Relaxed crystal structures

Cd2ZnSe2S (Cmc21), relaxed in r2SCAN:
{"group": "Cmc2_1", "cell": {"a": 12.57, "b": 7.201, "c": 6.738}, "sites": [["Cd", "8b", 0.1589, 0.1754, 0], ["Zn", "4a", 0, 0.3515, 0.4836], ["Se", "8b", 0.1558, 0.1793, 0.6059], ["S", "4a", 0, 0.3562, 0.1348]]}

CdZnTe2 (I-42d), relaxed in r2SCANh:
{"group": "I-42d", "cell": {"a": 6.348, "c": 12.559}, "sites": [["Cd", "4a", 0, 0, 0], ["Zn", "4b", 0, 0, 0.5], ["Te", "8d", 0.2739, 0.25, 0.125]]}

Cd2ZnSe3 (Cmc21), relaxed in r2SCAN:
{"group": "Cmc2_1", "cell": {"a": 12.674, "b": 7.324, "c": 6.889}, "sites": [["Cd", "8b", 0.1633, 0.3298, 0], ["Zn", "4a", 0, 0.1607, 0.4991], ["Se", "8b", 0.1574, 0.3241, 0.3856], ["Se", "4a", 0, 0.147, 0.8571]]}
